Relaxed surfaces of In8RhGa7Al16O48 (P2)

Miller indices refer to the conventional cell with roughly a = 8.8 Å, b = 10.0 Å, c = 11.5 Å, beta = 115.1°. A slab's termination, or an adsorbate's site, needn't be the most stable one. Unless it was free, the lattice is the bulk crystal's, which may come from another functional.

A (100) slab (32 Al, 14 Ga, 16 In, 96 O and 2 Rh atoms), relaxed in r2SCAN with the first 80 atoms held:
160
Lattice="10.0684 0 0 0 11.5357 0 0 0 28.4919" pbc="T T F"
O 4.305 1.148 11.228
Al 9.335 1.121 11.233
Al 0.758 4.033 11.201
O 5.756 4.054 11.214
O 4.324 6.913 11.23
Al 9.245 6.884 11.198
Al 0.782 9.728 11.215
O 9.475 5.151 11.337
O 0.548 7.977 11.314
O 5.743 9.81 11.289
O 7.591 1.569 11.419
O 0.571 2.301 11.382
O 2.494 4.476 11.425
O 7.538 7.363 11.437
O 2.512 10.222 11.423
O 9.558 10.918 11.354
Ga 7.025 3.093 12.243
Ga 3.043 0.215 12.281
In 6.088 0.215 12.281
In 3.987 3.102 12.254
Ga 3.057 5.983 12.281
In 6.079 5.983 12.281
In 3.987 8.864 12.307
Ga 7.025 8.874 12.318
O 2.512 1.745 13.138
O 7.538 4.604 13.124
O 2.494 7.491 13.136
O 7.591 10.397 13.142
O 9.558 1.049 13.207
O 0.548 3.99 13.247
O 9.475 6.816 13.224
O 0.571 9.665 13.179
Al 0.782 2.238 13.346
O 5.743 2.157 13.272
O 4.324 5.054 13.331
O 5.756 7.913 13.347
O 4.305 10.818 13.333
Al 9.335 10.845 13.328
Al 9.245 5.082 13.363
Al 0.758 7.933 13.361
Al 5.876 2.133 15.129
O 0.773 2.217 15.226
O 7.654 2.441 15.172
Al 4.335 5.024 15.213
O 0.744 7.932 15.232
Al 5.834 7.884 15.223
Al 4.27 10.788 15.201
O 9.375 10.808 15.205
O 4.542 3.279 15.338
O 9.181 5.062 15.281
O 4.478 9.039 15.341
O 5.586 0.419 15.352
O 2.591 5.495 15.411
O 5.777 6.09 15.353
O 7.549 8.4 15.397
O 2.538 11.266 15.388
In 9.039 1.226 16.184
Ga 2.027 1.259 16.256
In 0.996 4.132 16.26
Rh 7.759 4.132 16.26
Ga 2.027 7.006 16.264
In 9.039 7.039 16.336
In 1.063 9.9 16.26
Ga 8.095 9.9 16.26
O 2.591 2.77 17.109
O 2.538 8.535 17.132
O 7.549 11.4 17.123
O 5.777 2.175 17.167
O 9.181 3.203 17.239
O 4.542 4.986 17.182
O 5.586 7.846 17.168
O 4.478 10.762 17.179
O 0.744 0.333 17.289
Al 5.834 0.381 17.297
Al 4.335 3.241 17.307
O 7.654 5.824 17.348
O 0.773 6.048 17.294
Al 4.27 9.012 17.319
O 9.375 8.992 17.316
Al 5.876 6.132 17.391
O 4.767 7.127 6.839
O 5.399 4.189 6.86
O 4.62 1.294 6.955
O 5.565 9.959 6.961
O 0.688 0.136 7.247
Al 4.281 2.958 7.24
O 9.428 3.029 7.204
Al 5.829 5.818 7.156
O 0.725 5.974 7.235
O 7.575 6.132 7.176
Al 5.812 0.098 7.281
O 2.585 3.442 7.336
Al 4.375 8.746 7.253
O 9.21 8.807 7.311
O 7.494 0.601 7.358
O 2.66 9.209 7.359
In 9.093 4.949 8.047
In 1.023 2.077 8.142
Ga 8.158 2.104 8.161
Ga 1.972 4.985 8.159
In 0.927 7.855 8.171
Rh 7.804 7.85 8.188
Ga 1.975 10.724 8.154
In 9.079 10.782 8.236
O 2.592 0.72 9.024
O 7.485 3.593 9.01
O 5.528 5.729 9.033
O 2.658 6.497 8.989
O 4.616 2.84 9.084
O 4.743 8.572 9.087
O 5.457 11.479 9.112
O 7.631 9.583 9.245
O 0.835 4.026 9.33
O 9.109 6.874 9.285
O 0.863 9.728 9.33
Al 4.231 1.15 9.411
O 9.3 1.166 9.357
Al 5.86 4.035 9.4
Al 4.286 6.907 9.419
Al 5.919 9.824 9.477
Al 0.8 0.342 19.102
Al 9.186 3.213 19.053
Al 0.807 6.06 19.142
Al 9.265 8.985 19.12
O 5.854 0.369 19.179
O 4.26 3.212 19.181
O 4.224 9.001 19.196
O 5.826 6.125 19.256
O 9.657 1.564 19.441
O 0.391 4.357 19.395
O 9.668 7.304 19.423
O 2.441 0.736 19.505
O 2.456 6.495 19.505
O 7.627 9.384 19.534
O 0.404 10.203 19.452
O 7.597 3.628 19.577
Ga 3.114 2.249 20.343
In 6.034 2.262 20.423
In 4.024 5.15 20.408
Ga 6.952 5.148 20.43
Ga 3.097 8.021 20.366
In 6.035 8.037 20.444
In 4.026 10.909 20.386
Ga 6.966 10.919 20.356
O 2.443 3.769 21.143
O 7.629 0.899 21.181
Al 0.734 4.205 21.248
O 7.638 6.669 21.217
O 2.444 9.551 21.176
O 4.347 1.28 21.303
Al 9.329 1.38 21.297
O 5.687 4.176 21.345
O 4.337 7.069 21.332
Al 9.342 7.135 21.257
Al 0.744 10.029 21.286
O 5.715 9.96 21.307
O 0.427 5.882 21.491
O 0.393 0.137 21.626
O 9.696 8.771 21.623
O 9.681 3.006 21.705
